Relaxed surfaces of InBi3Te6 (Cm)

Miller indices refer to the conventional cell with roughly a = 20.9 Å, b = 4.4 Å, c = 7.5 Å, beta = 96.9°. A slab's termination, or an adsorbate's site, needn't be the most stable one. Unless it was free, the lattice is the bulk crystal's, which may come from another functional.

A (100) slab (6 Bi, 2 In and 12 Te atoms), relaxed in r2SCAN+rVV10 with the first 8 atoms held:
20
Lattice="4.3553 0 0 0 7.5375 0 0 0 32.2729" pbc="T T F"
In 0 2.512 12.988
Bi 2.178 6.274 13.019
Te 2.178 3.684 14.56
Te 0 0.073 14.65
Te 2.178 1.241 17.623
Te 0 5.046 17.628
Bi 0 2.507 19.355
Bi 2.178 6.283 19.355
Te 0 2.49 7.218
Te 2.178 6.313 7.249
Bi 0 0.009 8.964
Bi 2.178 3.761 8.951
Te 0 4.946 11.001
Te 2.178 1.342 11.059
Te 0 0.084 21.449
Te 2.178 3.689 21.399
In 2.178 1.253 23.387
Bi 0 5.017 23.421
Te 0 2.425 24.942
Te 2.178 6.359 25.042

A (010) slab (15 Bi, 5 In and 30 Te atoms), relaxed in r2SCAN+rVV10 with the first 10 atoms held:
50
Lattice="7.5375 0 0 -2.5183 20.7857 0 0 0 23.1706" pbc="T T F"
Te 7.466 0.02 11.585
In 5.03 1.991 11.585
Te 2.592 3.653 11.585
Te 0.027 6.632 11.585
Bi 5.025 8.358 11.585
Te 2.597 10.46 11.585
Bi -0.005 12.415 11.585
Te 4.943 13.956 11.585
Te 2.5 17.019 11.585
Bi 0.004 18.751 11.585
Te 2.703 3.243 6.876
Te 7.102 0.247 7.1
Te 0.167 6.844 7.185
Te 4.938 14.105 7.221
Te 2.42 17.123 7.206
Bi 5.256 8.316 7.356
Bi -0.196 12.502 7.397
Bi 0.126 18.777 7.382
Te 2.65 10.631 7.472
In 5.007 1.999 7.717
Bi 1.191 2.087 9.188
Te 6.246 10.421 9.259
In 3.62 12.632 9.263
Te -1.333 17.125 9.311
Bi 3.734 18.863 9.304
Te 3.824 6.685 9.39
Bi 1.367 8.528 9.359
Te 6.267 3.755 9.52
Te 1.109 14.179 9.456
Te 1.116 20.731 9.45
Te 6.267 3.755 13.651
Te 1.109 14.179 13.715
Te 1.116 20.731 13.72
Te 3.824 6.685 13.78
Bi 1.367 8.528 13.812
Te 6.246 10.421 13.912
In 3.62 12.632 13.907
Te -1.333 17.125 13.859
Bi 3.734 18.863 13.867
Bi 1.191 2.087 13.983
In 5.007 1.999 15.454
Te 2.65 10.631 15.698
Bi 5.256 8.316 15.814
Bi -0.196 12.502 15.774
Bi 0.126 18.777 15.788
Te 4.938 14.105 15.95
Te 0.167 6.844 15.985
Te 2.42 17.123 15.964
Te 7.102 0.247 16.07
Te 2.703 3.243 16.295

A (40-1) slab (9 Bi, 3 In and 18 Te atoms), relaxed in r2SCAN+rVV10 with the first 14 atoms held:
30
Lattice="4.3553 0 0 2.1776 17.2883 0 0 0 28.6629" pbc="T T F"
Bi 2.178 16.496 11.734
Te 2.178 6.998 11.761
Bi 4.355 9.047 12.261
Te 2.178 1.233 12.371
Te 2.178 11.31 13.064
Te 4.355 4.166 14.004
Bi 4.355 13.49 13.995
In 2.178 6.048 14.556
Te 2.178 15.542 14.619
Te 4.355 8.142 15.387
Te 2.178 0.974 16.292
Bi 2.178 10.472 16.265
Bi 4.355 3.023 16.792
Te 4.355 12.498 16.902
Te 2.178 13.005 7.338
Bi 4.355 15.097 8.063
Te 2.178 17.284 8.648
Te 4.355 10.03 9.454
Bi 2.178 2.407 9.627
In 2.178 11.875 9.947
Te 4.355 4.342 10.032
Te 4.355 14.092 10.815
Te 2.178 5.318 17.709
Bi 4.355 7.572 18.63
In 4.355 17.154 18.917
Te 2.178 9.632 19.179
Te 2.178 15.431 19.164
Te 4.355 2.099 19.929
Bi 2.178 4.332 20.495
Te 4.355 6.385 21.36

A (20-1) slab (6 Bi, 2 In and 12 Te atoms), relaxed in r2SCAN+rVV10 with the first 10 atoms held:
20
Lattice="4.3553 0 0 2.1776 12.142 0 0 0 24.6465" pbc="T T F"
Te 4.355 4.527 10.427
Te 4.355 0.02 10.564
Bi 2.178 2.39 10.615
Bi 4.355 9.762 10.664
Te 2.178 7.675 10.965
Te 2.178 2.554 13.682
Bi 4.355 0.437 13.847
In 2.178 7.837 13.912
Te 4.355 10.09 13.902
Te 4.355 5.885 14.102
Te 2.179 1.763 7.225
Te 2.178 6.513 7.191
Bi 4.355 4.563 7.461
Te 4.353 9.887 7.653
In 2.178 11.974 7.715
Te 4.352 0.527 16.792
Bi 4.358 10.42 16.81
Te 2.179 8.194 16.9
Bi 4.355 5.562 17.035
Te 2.181 3.599 17.275
